Relaxed surfaces of SrBa3C6 (P21)

Miller indices refer to the conventional cell with roughly a = 9.1 Å, b = 7.4 Å, c = 6.7 Å, beta = 90.3°. A slab's termination, or an adsorbate's site, needn't be the most stable one. Unless it was free, the lattice is the bulk crystal's, which may come from another functional.

A (210) slab (18 Ba, 36 C and 6 Sr atoms), relaxed in r2SCAN+rVV10 with the first 20 atoms held:
60
Lattice="6.6519 0 0 -0.0125 17.353 0 0 0 25.5168" pbc="T T F"
Ba 5.305 0.107 11.786
Ba 1.335 4.467 11.751
Ba 5.22 8.853 11.799
Ba 1.407 13.186 11.807
C 3.737 5.759 12.47
C 2.903 1.34 12.602
C 2.828 10.275 12.567
C 5.011 6.071 12.689
C 1.524 10.502 12.734
C 3.799 14.523 12.716
C 1.629 1.678 12.778
C 5.102 14.775 12.84
C 6.272 6.402 12.932
C 0.248 10.797 12.949
C 0.367 2.046 12.96
C 6.379 15.102 13.003
Ba 1.978 7.702 13.706
Sr 4.641 12.059 13.724
Ba 4.661 3.333 13.758
Sr 1.985 16.372 13.766
Ba 1.362 15.412 7.927
Ba 5.116 2.474 7.981
Ba 1.52 6.811 8.033
Ba 5.226 11.061 8.005
C 3.652 16.823 8.713
C 2.869 4.015 8.841
C 2.905 12.386 8.798
C 4.946 17.075 8.814
C 1.549 4.143 8.879
C 3.798 8.237 8.931
C 1.618 12.678 8.889
C 6.25 0.019 9.004
C 0.241 4.371 9.033
C 5.113 8.412 8.968
C 6.409 8.703 9.127
C 0.339 13.032 9.074
Ba 1.884 1.388 9.887
Sr 4.723 5.748 9.903
Sr 1.946 10.06 9.939
Ba 4.685 14.37 9.931
Ba 1.448 2.116 15.634
Ba 5.245 6.42 15.618
Ba 1.365 10.772 15.606
Ba 5.225 15.13 15.647
C 3.734 12.103 16.341
C 2.914 16.583 16.42
C 3.73 3.511 16.547
C 2.913 7.718 16.459
C 5.018 12.402 16.599
C 1.607 16.818 16.624
C 5.038 3.761 16.72
C 1.625 8.031 16.677
C 0.318 17.069 16.745
C 6.333 4.007 16.765
C 0.344 8.329 16.795
C 6.288 12.701 16.806
Sr 4.77 1.075 17.299
Sr 1.899 5.357 17.349
Ba 1.946 14.082 17.502
Ba 4.688 9.694 17.557

A (100) slab (12 Ba, 24 C and 4 Sr atoms), relaxed in r2SCAN+rVV10:
40
Lattice="6.6519 0 0 0 7.4144 0 0 0 31.5398" pbc="T T F"
Ba 4.658 1.774 7.924
Ba 5.463 5.627 7.853
C 1.729 7.391 8.017
C 0.453 0.368 8.061
C 3.009 7.024 8.116
C 6.43 4.202 10.03
C 3.896 3.39 10.139
C 5.178 3.759 10.087
Ba 1.423 1.876 10.199
Sr 2.072 5.598 10.154
Ba 5.261 5.545 12.337
C 2.837 7.145 12.35
C 1.536 0.023 12.374
C 0.264 0.401 12.421
Sr 4.645 1.849 12.365
C 3.743 3.265 14.533
C 5.02 3.637 14.549
C 6.285 4.036 14.575
Ba 1.99 5.559 14.636
Ba 1.35 1.776 14.659
Ba 4.675 1.851 16.903
Ba 5.314 5.483 16.881
C 0.38 0.329 16.965
C 2.921 6.972 17.007
C 1.645 7.345 16.991
C 6.401 4.108 19.119
Ba 1.404 1.838 19.202
C 3.827 3.437 19.19
C 5.129 3.73 19.166
Sr 2.019 5.556 19.175
Ba 5.242 5.583 21.341
Sr 4.593 1.89 21.386
C 2.768 7.097 21.401
C 1.486 0.052 21.452
C 0.235 0.495 21.51
C 3.655 3.317 23.423
C 4.935 3.684 23.523
C 6.212 4.075 23.479
Ba 2.007 5.482 23.616
Ba 1.201 1.92 23.687

A (011) slab (18 Ba, 36 C and 6 Sr atoms), relaxed in r2SCAN+rVV10 with the first 20 atoms held:
60
Lattice="9.0131 0 0 0.0092 9.961 0 0 0 28.6082" pbc="T T F"
Sr 1.109 7.22 12.858
Ba 5.67 7.247 12.851
C 3.307 5.587 13.103
Ba 3.352 2.698 13.332
C 7.979 5.482 13.289
Sr 7.913 2.689 13.359
C 1.105 9.831 13.55
C 5.659 9.949 13.595
C 1.067 0.993 14.257
C 5.688 1.134 14.262
C 3.335 6.154 14.306
C 7.956 6.144 14.447
C 1.044 2.072 15.04
C 5.715 2.269 14.956
Ba 3.37 9.525 15.28
Ba 7.903 9.528 15.382
C 3.372 6.693 15.518
C 7.927 6.725 15.64
Ba 1.129 4.871 15.743
Ba 5.661 4.972 15.757
Ba 5.657 2.737 7.968
C 3.322 1.021 8.204
Sr 1.114 2.704 8.173
Ba 3.372 8.153 8.25
C 7.951 0.954 8.392
Sr 7.896 8.214 8.492
C 1.091 5.343 8.59
C 5.667 5.478 8.616
C 1.077 6.49 9.239
C 5.677 6.629 9.257
C 3.347 1.668 9.36
C 7.933 1.656 9.52
C 5.663 7.786 9.945
C 1.083 7.608 9.996
Ba 3.374 5.144 10.338
Ba 7.89 5.103 10.438
C 3.361 2.304 10.534
C 7.923 2.304 10.685
Ba 1.147 0.392 10.821
Ba 5.627 0.51 10.833
Sr 1.107 1.726 17.81
Ba 5.687 1.774 17.801
C 3.319 0.088 18.065
C 7.982 9.849 18.198
Sr 7.907 7.142 18.277
Ba 3.412 7.166 18.257
C 1.161 4.277 18.582
C 5.661 4.46 18.633
C 1.121 5.481 19.168
C 7.962 0.639 19.304
C 3.359 0.667 19.271
C 5.7 5.633 19.283
C 1.08 6.636 19.816
C 5.74 6.783 19.931
Ba 3.394 4.019 20.305
C 7.94 1.34 20.421
Ba 7.929 4.12 20.38
C 3.411 1.204 20.482
Ba 1.142 9.387 20.617
Ba 5.709 9.49 20.663

A (22-1) slab (24 Ba, 48 C and 8 Sr atoms), relaxed in r2SCAN+rVV10 with the first 40 atoms held:
80
Lattice="11.6709 0 0 -4.696 14.4884 0 0 0 25.2702" pbc="T T F"
C 4.63 3.271 10.529
C -3.297 10.558 10.604
C 1.112 6.499 11.04
C 4.6 13.877 11.015
Ba 3.74 7.641 11.128
Ba 5.57 11.251 11.149
Ba 0.315 0.455 11.19
C 9.065 0.681 11.203
Sr 2.056 3.973 11.193
C 4.893 4.331 11.287
C 0.859 7.775 11.304
C -3.137 11.663 11.332
Ba 6.128 0.963 11.44
C 8.845 1.974 11.422
Ba 7.865 4.618 11.357
Sr -1.997 8.226 11.431
Ba -0.297 11.764 11.388
C 0.663 9.052 11.635
C 5.182 5.374 12.055
C -2.928 12.716 12.112
C 1.406 2.18 13.232
C 4.637 9.381 13.158
C 9.303 5.499 13.644
C 1.119 12.61 13.669
Ba 10.273 2.873 13.778
Ba 0.322 6.565 13.819
C 9.073 6.792 13.832
Sr 2.063 10.084 13.822
Ba 3.747 13.752 13.756
C 4.9 10.442 13.916
C 0.866 13.886 13.933
C 1.566 3.285 13.961
Ba 4.406 3.386 14.016
Ba 7.872 10.729 13.986
Ba 6.135 7.074 14.069
C 8.852 8.085 14.051
Sr -1.99 14.336 14.06
C 5.366 0.674 14.264
C 1.775 4.338 14.741
C 5.189 11.485 14.684
Ba 3.657 1.738 8.409
C 8.656 4.339 8.429
C 0.285 11.524 8.413
C 1.193 0.42 8.523
C 4.814 7.806 8.524
Ba 7.327 8.976 8.459
Ba 5.794 5.293 8.644
C 0.89 1.692 8.728
Ba -0.315 5.493 8.728
C 4.43 9.064 8.693
Ba 3.026 12.795 8.708
C 8.621 5.593 8.821
Ba 1.48 9.162 8.759
Sr -2.366 12.616 8.831
C 0.275 12.789 8.772
Sr 9.778 2.094 8.911
C 4.03 10.304 8.951
C 0.664 2.956 9.09
C 0.294 13.999 9.333
C 8.636 6.789 9.415
C 9.501 0.777 15.819
C 1.579 8.011 15.837
Sr 7.013 2.094 16.17
C 5.901 4.435 16.193
C -2.278 11.692 16.188
C 9.592 1.974 16.408
Ba 8.465 5.617 16.446
Ba -1.226 9.246 16.401
C 1.517 9.236 16.357
C -2.646 12.955 16.37
Ba 0.742 2.269 16.546
C 5.587 5.685 16.529
Sr 2.895 5.9 16.527
Ba 0.271 12.865 16.509
C -3 14.226 16.504
Ba 4.257 9.495 16.623
C 5.308 6.965 16.731
C 1.437 10.491 16.722
Ba 6.187 13.088 16.747
C 9.618 3.232 16.775
